Relaxed structures from a DFT study of a neutral Be atom on Ga's site in clean GaN(000-1)-2×2 with Ga adatoms

They can include metastable forms and reference structures, such as a clean host or a free molecule. Learned potentials proposed many of the starting structures, and made any amorphous part.

A slab (BeGa62H18N63, net moment 1 μB), relaxed in r2SCAN+rVV10 with the first 45 atoms held:
144
Lattice="11.0051 0 0 -5.5026 9.5307 0 0 0 27.5" pbc="T T F"
H 3.243 0.852 6
H 8.646 2.382 6
H -0.883 3.12 6
H -2.26 4.028 6
H 3.143 5.559 6
H 4.619 6.297 6
H 3.243 7.205 6
H -2.359 8.736 6
H -0.883 9.474 6
N 3.668 0 6.337
N -1.834 3.177 6.337
N 3.668 6.354 6.337
H 9.171 0 6.707
H 0.917 1.588 6.707
H 6.42 1.588 6.707
H 3.668 3.177 6.707
H 0.917 4.765 6.707
H 6.42 4.765 6.707
H -1.834 6.354 6.707
H -4.585 7.942 6.707
H 0.917 7.942 6.707
Ga 3.668 0 8.277
Ga 9.171 0 8.277
Ga 0.917 1.588 8.277
Ga 6.42 1.588 8.277
Ga -1.834 3.177 8.277
Ga 3.668 3.177 8.277
Ga 0.917 4.765 8.277
Ga 6.42 4.765 8.277
Ga -1.834 6.354 8.277
Ga 3.668 6.354 8.277
Ga -4.585 7.942 8.277
Ga 0.917 7.942 8.277
N 1.834 0 8.915
N 7.337 0 8.915
N -0.917 1.588 8.915
N 4.586 1.588 8.915
N 1.834 3.177 8.915
N 7.337 3.177 8.915
N -0.917 4.765 8.915
N 4.585 4.765 8.915
N -3.668 6.354 8.915
N 1.834 6.354 8.915
N -0.917 7.942 8.915
N 4.585 7.942 8.915
Ga 7.338 0 10.848
Ga 1.834 3.179 10.849
Ga -3.668 6.355 10.849
Ga 4.584 1.587 10.867
Ga 10.085 1.591 10.861
Ga 7.341 3.176 10.86
Ga -0.918 4.763 10.869
Ga 4.582 4.769 10.861
Ga 1.838 6.351 10.861
Ga -0.92 7.943 10.86
Ga 4.584 7.939 10.869
Ga -3.666 9.529 10.86
N 9.171 0.003 11.508
N 0.917 1.588 11.496
N 6.423 1.589 11.504
N 3.667 3.18 11.507
N 9.169 3.174 11.514
N 0.92 4.767 11.511
N 6.418 4.765 11.496
N -1.835 6.356 11.508
N 3.667 6.351 11.516
N -4.583 7.943 11.508
N 0.917 7.941 11.496
N -1.836 9.527 11.51
Ga 0.917 1.592 13.434
Ga 6.429 1.587 13.447
Ga 6.416 4.767 13.434
Ga 0.92 7.937 13.434
Ga 9.172 0.006 13.453
Ga 3.663 3.186 13.452
Ga 9.17 3.172 13.459
Ga 0.923 4.768 13.459
Ga 3.663 6.349 13.464
Ga -1.84 6.356 13.453
Ga -4.581 7.941 13.453
Ga -1.838 9.522 13.452
N 1.828 0.012 14.102
N -0.903 1.589 14.108
N 4.586 1.587 14.05
N 1.828 3.167 14.108
N 7.328 3.188 14.102
N -0.918 4.766 14.065
N 4.597 4.765 14.11
N 7.329 6.343 14.106
N 1.828 6.364 14.116
N -0.904 7.941 14.102
N 4.586 7.944 14.065
N 1.829 9.519 14.1
Ga 4.583 1.593 15.965
Ga 7.324 3.216 16.05
Ga -0.91 4.766 15.994
Ga -0.876 7.928 16.05
Ga 4.582 7.937 15.993
Ga 1.826 9.488 16.049
Ga 1.806 0.03 16.05
Ga -0.889 1.591 16.062
Ga 1.809 3.161 16.066
Ga 4.612 4.779 16.067
Ga 7.321 6.331 16.061
Ga 1.827 6.365 16.081
N 3.672 0 16.6
N 9.171 0.002 16.624
N 6.418 1.585 16.6
N 3.674 3.166 16.612
N 9.165 3.178 16.623
N 0.908 4.764 16.64
N -1.837 6.355 16.623
N 3.675 6.362 16.641
N -4.584 7.948 16.624
N 0.919 1.59 16.855
N 6.418 4.765 16.855
N 0.918 7.942 16.857
Ga 3.687 0 18.499
Ga 6.41 1.572 18.499
Ga 3.668 3.178 18.534
Ga -1.783 3.291 18.544
Ga -1.79 6.237 18.544
Ga 6.295 7.955 18.544
Ga 3.747 9.434 18.544
Ga 0.805 4.771 18.595
Ga 3.719 6.453 18.595
N 4.588 1.583 18.962
Ga 0.958 1.667 18.956
Ga 6.331 4.769 18.956
Ga 0.965 7.86 18.959
N -0.932 4.766 19.238
N 4.592 7.956 19.238
N 7.404 0.095 19.324
N 9.984 1.603 19.308
N 7.38 3.067 19.322
N 1.922 6.202 19.347
N -3.629 6.451 19.308
N -1.033 7.932 19.324
N -3.595 9.438 19.322
N 1.924 3.334 19.351
N 4.404 4.766 19.351
Be 2.735 4.791 19.894
Ga 8.291 1.589 20.269
Ga -2.771 7.91 20.269

A slab (BeGa62H18N63, net moment 1 μB), relaxed in r2SCAN+rVV10 with the first 45 atoms held:
144
Lattice="11.0051 0 0 -5.5026 9.5307 0 0 0 27.5" pbc="T T F"
H 3.243 0.852 6
H 8.646 2.382 6
H -0.883 3.12 6
H -2.26 4.028 6
H 3.143 5.559 6
H 4.619 6.297 6
H 3.243 7.205 6
H -2.359 8.736 6
H -0.883 9.474 6
N 3.668 0 6.337
N -1.834 3.177 6.337
N 3.668 6.354 6.337
H 9.171 0 6.707
H 0.917 1.588 6.707
H 6.42 1.588 6.707
H 3.668 3.177 6.707
H 0.917 4.765 6.707
H 6.42 4.765 6.707
H -1.834 6.354 6.707
H -4.585 7.942 6.707
H 0.917 7.942 6.707
Ga 3.668 0 8.277
Ga 9.171 0 8.277
Ga 0.917 1.588 8.277
Ga 6.42 1.588 8.277
Ga -1.834 3.177 8.277
Ga 3.668 3.177 8.277
Ga 0.917 4.765 8.277
Ga 6.42 4.765 8.277
Ga -1.834 6.354 8.277
Ga 3.668 6.354 8.277
Ga -4.585 7.942 8.277
Ga 0.917 7.942 8.277
N 1.834 0 8.915
N 7.337 0 8.915
N -0.917 1.588 8.915
N 4.586 1.588 8.915
N 1.834 3.177 8.915
N 7.337 3.177 8.915
N -0.917 4.765 8.915
N 4.585 4.765 8.915
N -3.668 6.354 8.915
N 1.834 6.354 8.915
N -0.917 7.942 8.915
N 4.585 7.942 8.915
Ga 7.339 0.001 10.848
Ga 1.834 3.179 10.849
Ga -3.668 6.356 10.849
Ga 4.584 1.586 10.868
Ga 10.084 1.591 10.861
Ga 7.341 3.176 10.86
Ga -0.918 4.763 10.869
Ga 4.583 4.768 10.86
Ga 1.837 6.352 10.861
Ga -0.92 7.944 10.861
Ga 4.584 7.94 10.869
Ga -3.666 9.529 10.861
N 9.17 0.003 11.509
N 0.916 1.588 11.493
N 6.424 1.589 11.505
N 3.668 3.18 11.506
N 9.169 3.174 11.515
N 0.92 4.767 11.509
N 6.419 4.764 11.497
N -1.835 6.357 11.508
N 3.666 6.351 11.514
N -4.583 7.943 11.509
N 0.917 7.941 11.497
N -1.836 9.527 11.512
Ga 0.915 1.588 13.431
Ga 6.43 1.589 13.448
Ga 6.42 4.767 13.434
Ga 0.918 7.941 13.434
Ga 9.171 0.008 13.456
Ga 3.662 3.184 13.45
Ga 9.171 3.169 13.462
Ga 0.923 4.766 13.456
Ga 3.663 6.349 13.458
Ga -1.839 6.358 13.453
Ga -4.579 7.942 13.456
Ga -1.841 9.523 13.456
N 1.826 0.012 14.103
N -0.903 1.588 14.109
N 4.588 1.589 14.051
N 1.827 3.165 14.101
N 7.33 3.188 14.106
N -0.918 4.768 14.063
N 4.599 4.765 14.106
N 7.33 6.342 14.109
N 1.827 6.365 14.111
N -0.904 7.942 14.105
N 4.585 7.941 14.063
N 1.828 9.52 14.105
Ga 4.589 1.589 15.965
Ga -0.919 4.77 15.989
Ga 4.584 7.939 15.988
Ga 1.791 0.049 16.061
Ga -0.865 1.588 16.074
Ga 1.792 3.127 16.06
Ga 7.333 3.212 16.056
Ga 4.617 4.773 16.056
Ga 7.324 6.338 16.066
Ga 1.821 6.37 16.067
Ga -0.886 7.934 16.056
Ga 1.831 9.496 16.055
N 3.667 0.007 16.596
N 6.418 1.588 16.613
N -1.83 3.178 16.619
N 3.667 3.17 16.596
N 0.915 4.76 16.619
N -1.834 6.357 16.632
N 3.669 6.351 16.632
N -4.588 7.948 16.62
N 3.672 9.529 16.62
N 0.918 1.589 16.89
N 6.42 4.764 16.858
N 0.917 7.944 16.858
Ga 3.634 0.039 18.496
Ga 6.429 1.588 18.521
Ga 3.633 3.137 18.496
Ga -1.722 3.265 18.54
Ga 0.789 4.725 18.541
Ga 6.292 7.982 18.541
Ga 3.781 9.443 18.54
Ga -1.781 6.259 18.562
Ga 3.721 6.449 18.562
Be 0.903 1.589 18.923
Ga 6.422 4.766 18.945
Ga 0.92 7.941 18.945
N 4.599 1.588 18.964
N -0.92 4.775 19.233
N 4.582 7.932 19.234
N 7.424 0.109 19.323
N 10.068 1.588 19.28
N 7.424 3.068 19.322
N 1.855 3.215 19.299
N 4.451 4.74 19.318
N 1.882 6.239 19.308
N -3.621 6.468 19.308
N -1.052 7.967 19.318
N -3.647 9.492 19.299
Ga 8.38 1.588 20.25
Ga 2.692 4.727 20.251
Ga -2.81 7.98 20.251

A slab (BeGa62H18N63, net moment 1 μB), relaxed in r2SCAN+rVV10 with the first 45 atoms held:
144
Lattice="11.0051 0 0 -5.5026 9.5307 0 0 0 27.5" pbc="T T F"
H 3.243 0.852 6
H 8.646 2.382 6
H -0.883 3.12 6
H -2.26 4.028 6
H 3.143 5.559 6
H 4.619 6.297 6
H 3.243 7.205 6
H -2.359 8.736 6
H -0.883 9.474 6
N 3.668 0 6.337
N -1.834 3.177 6.337
N 3.668 6.354 6.337
H 9.171 0 6.707
H 0.917 1.588 6.707
H 6.42 1.588 6.707
H 3.668 3.177 6.707
H 0.917 4.765 6.707
H 6.42 4.765 6.707
H -1.834 6.354 6.707
H -4.585 7.942 6.707
H 0.917 7.942 6.707
Ga 3.668 0 8.277
Ga 9.171 0 8.277
Ga 0.917 1.588 8.277
Ga 6.42 1.588 8.277
Ga -1.834 3.177 8.277
Ga 3.668 3.177 8.277
Ga 0.917 4.765 8.277
Ga 6.42 4.765 8.277
Ga -1.834 6.354 8.277
Ga 3.668 6.354 8.277
Ga -4.585 7.942 8.277
Ga 0.917 7.942 8.277
N 1.834 0 8.915
N 7.337 0 8.915
N -0.917 1.588 8.915
N 4.586 1.588 8.915
N 1.834 3.177 8.915
N 7.337 3.177 8.915
N -0.917 4.765 8.915
N 4.585 4.765 8.915
N -3.668 6.354 8.915
N 1.834 6.354 8.915
N -0.917 7.942 8.915
N 4.585 7.942 8.915
Ga 7.337 0.002 10.848
Ga 1.835 3.179 10.849
Ga -3.668 6.354 10.848
Ga 1.838 0 10.861
Ga -0.919 1.591 10.86
Ga 4.584 1.587 10.868
Ga 7.339 3.176 10.861
Ga -0.917 4.763 10.868
Ga 4.582 4.768 10.861
Ga 1.839 6.351 10.862
Ga -0.92 7.945 10.86
Ga 4.583 7.938 10.868
N 9.17 0.003 11.505
N 0.917 1.589 11.498
N 6.421 1.589 11.508
N 3.667 3.18 11.508
N 9.169 3.174 11.509
N 0.921 4.765 11.511
N 6.418 4.765 11.498
N 3.667 6.349 11.517
N -1.835 6.357 11.505
N -4.583 7.943 11.503
N 0.917 7.941 11.494
N -1.835 9.529 11.514
Ga 9.168 0.006 13.448
Ga 0.92 1.594 13.438
Ga 6.413 4.765 13.438
Ga -1.837 6.359 13.448
Ga -4.58 7.941 13.446
Ga 0.918 7.94 13.43
Ga 6.421 1.589 13.454
Ga 3.664 3.185 13.455
Ga 9.169 3.171 13.451
Ga 0.928 4.761 13.46
Ga 3.667 6.343 13.465
Ga -1.835 9.529 13.459
N 1.827 0.009 14.098
N -0.905 1.588 14.101
N 4.583 1.594 14.07
N 1.833 3.165 14.121
N 7.331 3.187 14.098
N -0.918 4.766 14.056
N 4.597 4.759 14.123
N 7.331 6.344 14.099
N 1.827 6.366 14.104
N -0.903 7.943 14.102
N 4.586 7.944 14.056
N 1.827 9.519 14.101
Ga 1.811 0.022 16.043
Ga 4.565 1.625 15.998
Ga 7.329 3.208 16.043
Ga -0.912 4.766 15.978
Ga 4.583 7.939 15.978
Ga 1.818 9.502 16.05
Ga -0.892 1.588 16.051
Ga 1.845 3.153 16.092
Ga 4.601 4.744 16.093
Ga 7.324 6.332 16.05
Ga 1.823 6.372 16.058
Ga -0.884 7.942 16.051
N 3.668 0.005 16.603
N 6.416 1.591 16.603
N -1.833 3.179 16.617
N 0.912 4.766 16.611
N -1.831 6.357 16.616
N 3.671 6.359 16.611
N 6.417 7.942 16.618
N 3.664 9.53 16.616
N 3.67 3.174 16.716
N 0.911 1.578 16.839
N 6.432 4.766 16.839
N 0.917 7.943 16.855
Be 3.668 3.177 18.438
Ga 3.675 0.096 18.504
Ga 6.333 1.63 18.505
Ga -1.766 3.29 18.536
Ga 0.819 4.752 18.537
Ga -1.771 6.25 18.533
Ga 3.729 6.432 18.537
Ga 6.288 7.939 18.536
Ga 3.727 9.424 18.533
Ga 0.95 1.611 18.904
N 4.487 1.76 18.88
Ga 6.384 4.748 18.904
Ga 0.932 7.917 18.936
N 1.976 3.249 19.18
N 4.452 4.679 19.18
N -0.905 4.772 19.225
N 4.574 7.935 19.225
N 7.364 0.126 19.307
N 9.98 1.589 19.295
N 7.398 3.075 19.314
N 1.907 6.227 19.306
N -3.615 6.448 19.295
N -1.04 7.982 19.307
N -3.61 9.427 19.314
Ga 8.278 1.59 20.241
Ga 2.817 4.652 20.165
Ga -2.765 7.922 20.242

A slab (BeGa62H18N63, net moment 1 μB), relaxed in r2SCAN+rVV10 with the first 45 atoms held:
144
Lattice="11.0051 0 0 -5.5026 9.5307 0 0 0 27.5" pbc="T T F"
H 3.243 0.852 6
H 8.646 2.382 6
H -0.883 3.12 6
H -2.26 4.028 6
H 3.143 5.559 6
H 4.619 6.297 6
H 3.243 7.205 6
H -2.359 8.736 6
H -0.883 9.474 6
N 3.668 0 6.337
N -1.834 3.177 6.337
N 3.668 6.354 6.337
H 9.171 0 6.707
H 0.917 1.588 6.707
H 6.42 1.588 6.707
H 3.668 3.177 6.707
H 0.917 4.765 6.707
H 6.42 4.765 6.707
H -1.834 6.354 6.707
H -4.585 7.942 6.707
H 0.917 7.942 6.707
Ga 3.668 0 8.277
Ga 9.171 0 8.277
Ga 0.917 1.588 8.277
Ga 6.42 1.588 8.277
Ga -1.834 3.177 8.277
Ga 3.668 3.177 8.277
Ga 0.917 4.765 8.277
Ga 6.42 4.765 8.277
Ga -1.834 6.354 8.277
Ga 3.668 6.354 8.277
Ga -4.585 7.942 8.277
Ga 0.917 7.942 8.277
N 1.834 0 8.915
N 7.337 0 8.915
N -0.917 1.588 8.915
N 4.586 1.588 8.915
N 1.834 3.177 8.915
N 7.337 3.177 8.915
N -0.917 4.765 8.915
N 4.585 4.765 8.915
N -3.668 6.354 8.915
N 1.834 6.354 8.915
N -0.917 7.942 8.915
N 4.585 7.942 8.915
Ga 7.338 0.001 10.846
Ga 1.834 3.179 10.85
Ga -3.667 6.356 10.846
Ga 1.834 0.005 10.863
Ga -0.914 1.592 10.864
Ga 4.58 1.591 10.87
Ga 7.341 3.176 10.858
Ga -0.912 4.762 10.872
Ga 4.578 4.763 10.863
Ga 1.835 6.346 10.863
Ga -0.92 7.944 10.858
Ga 4.584 7.94 10.866
N 9.171 0.004 11.504
N 0.919 1.593 11.512
N 6.422 1.589 11.501
N 3.662 3.18 11.517
N 9.169 3.174 11.51
N 0.923 4.762 11.521
N 6.418 4.764 11.491
N -1.835 6.355 11.504
N 3.667 6.352 11.509
N -4.582 7.944 11.505
N 0.917 7.94 11.491
N -1.836 9.526 11.507
Ga 9.174 0.012 13.447
Ga 6.42 1.589 13.441
Ga 6.414 4.766 13.424
Ga 3.663 6.35 13.45
Ga -1.835 6.351 13.446
Ga -4.577 7.947 13.447
Ga 0.92 7.934 13.424
Ga -1.841 9.524 13.447
Ga 0.936 1.624 13.465
Ga 3.622 3.184 13.476
Ga 9.172 3.17 13.452
Ga 0.943 4.731 13.482
N 4.583 1.588 14.041
N 1.828 0.012 14.099
N -0.904 1.59 14.104
N 7.328 3.188 14.093
N -0.916 4.763 14.054
N 4.597 4.766 14.092
N 7.33 6.342 14.098
N 1.828 6.364 14.099
N -0.903 7.939 14.093
N 4.586 7.944 14.053
N 1.827 9.519 14.092
N 1.827 3.166 14.21
Ga 4.536 1.619 15.949
Ga 1.801 0.078 16.042
Be 1.827 3.196 16.011
Ga 7.325 3.21 16.032
Ga -0.866 4.737 15.972
Ga 4.576 4.751 16.033
Ga 1.822 6.318 16.046
Ga 7.327 6.333 16.045
Ga -0.882 7.926 16.032
Ga 4.587 7.947 15.97
Ga 1.824 9.495 16.033
Ga -0.846 1.611 16.053
N 3.554 3.179 16.538
N 9.176 0.012 16.61
N 6.394 1.59 16.585
N 9.163 3.178 16.614
N 0.979 4.661 16.566
N -1.82 6.335 16.608
N 3.674 6.361 16.613
N -4.578 7.957 16.61
N -1.83 9.527 16.59
N 0.963 1.669 16.817
N 6.402 4.761 16.842
N 0.921 7.926 16.842
Ga 3.623 3.167 18.421
Ga 3.674 0.015 18.481
Ga 6.388 1.592 18.48
Ga -1.77 3.284 18.524
Ga 0.812 4.731 18.464
Ga -1.768 6.235 18.522
Ga 3.725 6.462 18.525
Ga 6.292 7.94 18.521
Ga 3.733 9.424 18.52
Ga 0.919 1.6 18.846
N 4.564 1.609 18.946
Ga 6.402 4.76 18.902
Ga 0.917 7.926 18.903
N -0.893 4.76 19.205
N 4.583 7.942 19.229
N 7.387 0.107 19.301
N 9.973 1.587 19.289
N 7.391 3.068 19.309
N 1.89 3.275 19.325
N 4.445 4.753 19.287
N 1.886 6.243 19.277
N -3.613 6.443 19.288
N -1.043 7.943 19.308
N -3.608 9.423 19.302
Ga 8.286 1.584 20.251
Ga 2.72 4.779 20.25
Ga -2.775 7.91 20.25

A slab (BeGa62H18N63, net moment 1 μB), relaxed in r2SCAN+rVV10 with the first 45 atoms held:
144
Lattice="11.0051 0 0 -5.5026 9.5307 0 0 0 27.5" pbc="T T F"
H 3.243 0.852 6
H 8.646 2.382 6
H -0.883 3.12 6
H -2.26 4.028 6
H 3.143 5.559 6
H 4.619 6.297 6
H 3.243 7.205 6
H -2.359 8.736 6
H -0.883 9.474 6
N 3.668 0 6.337
N -1.834 3.177 6.337
N 3.668 6.354 6.337
H 9.171 0 6.707
H 0.917 1.588 6.707
H 6.42 1.588 6.707
H 3.668 3.177 6.707
H 0.917 4.765 6.707
H 6.42 4.765 6.707
H -1.834 6.354 6.707
H -4.585 7.942 6.707
H 0.917 7.942 6.707
Ga 3.668 0 8.277
Ga 9.171 0 8.277
Ga 0.917 1.588 8.277
Ga 6.42 1.588 8.277
Ga -1.834 3.177 8.277
Ga 3.668 3.177 8.277
Ga 0.917 4.765 8.277
Ga 6.42 4.765 8.277
Ga -1.834 6.354 8.277
Ga 3.668 6.354 8.277
Ga -4.585 7.942 8.277
Ga 0.917 7.942 8.277
N 1.834 0 8.915
N 7.337 0 8.915
N -0.917 1.588 8.915
N 4.586 1.588 8.915
N 1.834 3.177 8.915
N 7.337 3.177 8.915
N -0.917 4.765 8.915
N 4.585 4.765 8.915
N -3.668 6.354 8.915
N 1.834 6.354 8.915
N -0.917 7.942 8.915
N 4.585 7.942 8.915
Ga -3.668 6.355 10.846
Ga 1.845 0 10.863
Ga 7.333 0.007 10.851
Ga 4.584 1.586 10.869
Ga 10.085 1.591 10.857
Ga 1.842 3.177 10.851
Ga 7.336 3.17 10.863
Ga -0.918 4.763 10.865
Ga 4.58 4.761 10.863
Ga 1.838 6.352 10.857
Ga 4.584 7.94 10.865
Ga -0.923 7.951 10.863
N 3.67 0.003 11.528
N 9.169 0.003 11.503
N 0.916 1.587 11.491
N 6.416 1.589 11.522
N 3.671 3.174 11.522
N 9.168 3.174 11.508
N 0.921 4.766 11.503
N 6.419 4.765 11.491
N -1.835 6.357 11.503
N 3.667 6.35 11.508
N -4.582 7.944 11.503
N 0.917 7.941 11.491
Ga 9.163 0.007 13.444
Ga 0.917 1.588 13.424
Ga 9.163 3.17 13.449
Ga 0.927 4.762 13.444
Ga 6.42 4.765 13.424
Ga 3.666 6.343 13.449
Ga -1.836 6.364 13.444
Ga -4.576 7.946 13.444
Ga 0.917 7.942 13.424
Ga 3.687 0.031 13.488
Ga 6.383 1.589 13.483
Ga 3.687 3.145 13.483
N 1.827 0.013 14.094
N -0.905 1.588 14.098
N 1.827 3.164 14.092
N 7.329 3.189 14.094
N -0.917 4.766 14.05
N 4.6 4.764 14.094
N 7.331 6.344 14.097
N 1.828 6.364 14.098
N -0.903 7.942 14.094
N 4.586 7.943 14.05
N 1.827 9.519 14.092
N 4.586 1.589 14.176
Be 4.586 1.589 15.934
Ga 1.857 0.046 16.034
Ga -0.897 1.588 16.042
Ga 1.857 3.131 16.033
Ga 7.285 3.18 16.034
Ga 4.614 4.722 16.034
Ga -0.917 4.765 15.967
Ga 7.327 6.336 16.041
Ga 1.824 6.371 16.042
Ga 4.585 7.942 15.967
Ga -0.889 7.985 16.034
Ga 1.782 9.528 16.033
N 3.729 0.104 16.543
N 6.299 1.588 16.543
N 3.729 3.072 16.543
N 9.151 0 16.606
N 9.151 3.177 16.606
N 0.927 4.748 16.606
N 3.678 6.337 16.605
N -1.824 6.371 16.606
N -4.576 7.959 16.606
N 0.912 1.589 16.846
N 6.422 4.77 16.846
N 0.92 7.938 16.846
Ga 3.691 0.039 18.429
Ga 6.374 1.588 18.429
Ga 3.691 3.137 18.429
Ga -1.774 3.284 18.517
Ga 0.794 4.763 18.517
Ga -1.771 6.248 18.517
Ga 3.731 6.459 18.517
Ga 6.297 7.944 18.517
Ga 3.728 9.423 18.517
Ga 0.913 1.588 18.898
Ga 6.421 4.768 18.898
Ga 0.919 7.939 18.898
N 4.585 1.588 19.011
N -0.917 4.765 19.22
N 4.585 7.942 19.22
N 7.386 0.112 19.284
N 9.968 1.588 19.291
N 7.386 3.064 19.284
N 1.907 3.275 19.285
N 4.463 4.752 19.284
N 1.894 6.25 19.291
N -3.608 6.458 19.292
N -1.039 7.955 19.284
N -3.596 9.432 19.284
Ga 8.261 1.588 20.234
Ga 2.748 4.771 20.234
Ga -2.755 7.936 20.235

A slab (BeGa62H18N63, net moment 0.1 μB), relaxed in r2SCAN+rVV10 with the first 45 atoms held:
144
Lattice="11.0051 0 0 -5.5026 9.5307 0 0 0 27.5" pbc="T T F"
H 3.243 0.852 6
H 8.646 2.382 6
H -0.883 3.12 6
H -2.26 4.028 6
H 3.143 5.559 6
H 4.619 6.297 6
H 3.243 7.205 6
H -2.359 8.736 6
H -0.883 9.474 6
N 3.668 0 6.337
N -1.834 3.177 6.337
N 3.668 6.354 6.337
H 9.171 0 6.707
H 0.917 1.588 6.707
H 6.42 1.588 6.707
H 3.668 3.177 6.707
H 0.917 4.765 6.707
H 6.42 4.765 6.707
H -1.834 6.354 6.707
H -4.585 7.942 6.707
H 0.917 7.942 6.707
Ga 3.668 0 8.277
Ga 9.171 0 8.277
Ga 0.917 1.588 8.277
Ga 6.42 1.588 8.277
Ga -1.834 3.177 8.277
Ga 3.668 3.177 8.277
Ga 0.917 4.765 8.277
Ga 6.42 4.765 8.277
Ga -1.834 6.354 8.277
Ga 3.668 6.354 8.277
Ga -4.585 7.942 8.277
Ga 0.917 7.942 8.277
N 1.834 0 8.915
N 7.337 0 8.915
N -0.917 1.588 8.915
N 4.586 1.588 8.915
N 1.834 3.177 8.915
N 7.337 3.177 8.915
N -0.917 4.765 8.915
N 4.585 4.765 8.915
N -3.668 6.354 8.915
N 1.834 6.354 8.915
N -0.917 7.942 8.915
N 4.585 7.942 8.915
Ga 7.346 0.006 10.846
Ga -3.668 6.365 10.846
Ga 1.82 0.039 10.884
Ga -0.877 1.596 10.884
Ga 4.584 1.589 10.865
Ga 1.816 3.146 10.87
Ga 7.349 3.178 10.858
Ga -0.916 4.764 10.865
Ga 4.58 4.765 10.858
Ga 1.836 6.348 10.858
Ga 4.587 7.945 10.865
Ga -0.923 7.953 10.858
N 9.174 0.005 11.497
N 6.424 1.59 11.497
N 3.665 3.178 11.496
N 9.172 3.174 11.502
N 0.919 4.763 11.496
N 6.419 4.766 11.486
N -1.835 6.359 11.497
N 3.666 6.351 11.503
N -4.583 7.947 11.497
N 0.918 7.942 11.486
N -1.837 9.53 11.502
N 0.917 1.588 11.604
Ga 3.612 0.016 13.447
Ga 9.214 0.035 13.441
Be 0.909 1.575 13.411
Ga 6.429 1.586 13.439
Ga -1.792 3.136 13.447
Ga 3.611 3.152 13.441
Ga 0.924 4.704 13.441
Ga 6.419 4.763 13.421
Ga 3.661 6.342 13.444
Ga -1.841 6.36 13.44
Ga 0.915 7.94 13.421
Ga -4.577 7.996 13.442
N 1.769 0.111 14.047
N -0.789 1.588 14.048
N 4.59 1.587 14.04
N 1.77 3.067 14.048
N -0.921 4.769 14.041
N 4.583 7.938 14.041
N 7.348 3.186 14.082
N 4.587 4.748 14.08
N 1.818 6.346 14.081
N 7.32 6.359 14.081
N -0.915 7.957 14.082
N 1.847 9.52 14.08
Ga 1.805 0.053 15.985
Ga -0.858 1.592 15.986
Ga 4.585 1.59 15.958
Ga 1.805 3.129 15.985
Ga 7.332 3.201 16.031
Ga -0.916 4.766 15.96
Ga 4.608 4.761 16.03
Ga 7.322 6.339 16.03
Ga 1.818 6.37 16.031
Ga -0.894 7.948 16.032
Ga 4.588 7.946 15.959
Ga 1.829 9.509 16.029
N 3.657 0.005 16.586
N 9.181 0.01 16.587
N 6.419 1.589 16.593
N -1.825 3.17 16.589
N 3.657 3.174 16.586
N 0.92 4.755 16.589
N -1.834 6.354 16.595
N 3.67 6.356 16.591
N -4.582 7.956 16.587
N 6.42 4.767 16.829
N 0.918 7.944 16.829
N 0.918 1.59 16.853
Ga 3.715 0.098 18.503
Ga 6.305 1.59 18.51
Ga 3.715 3.08 18.503
Ga -1.768 3.275 18.507
Ga 0.8 4.758 18.507
Ga -1.772 6.247 18.514
Ga 3.727 6.456 18.508
Ga 6.311 7.951 18.505
Ga 3.73 9.442 18.504
Ga 0.917 1.59 18.913
Ga 6.42 4.767 18.913
Ga 0.917 7.943 18.913
N 4.58 1.589 19.17
N -0.915 4.762 19.197
N 4.588 7.947 19.175
N 7.398 0.106 19.28
N 9.969 1.59 19.291
N 7.397 3.074 19.279
N 1.894 3.282 19.291
N 4.464 4.766 19.279
N 1.894 6.251 19.278
N -3.609 6.459 19.279
N -1.037 7.944 19.279
N -3.608 9.427 19.292
Ga 8.255 1.592 20.225
Ga 2.749 4.768 20.224
Ga -2.75 7.94 20.225
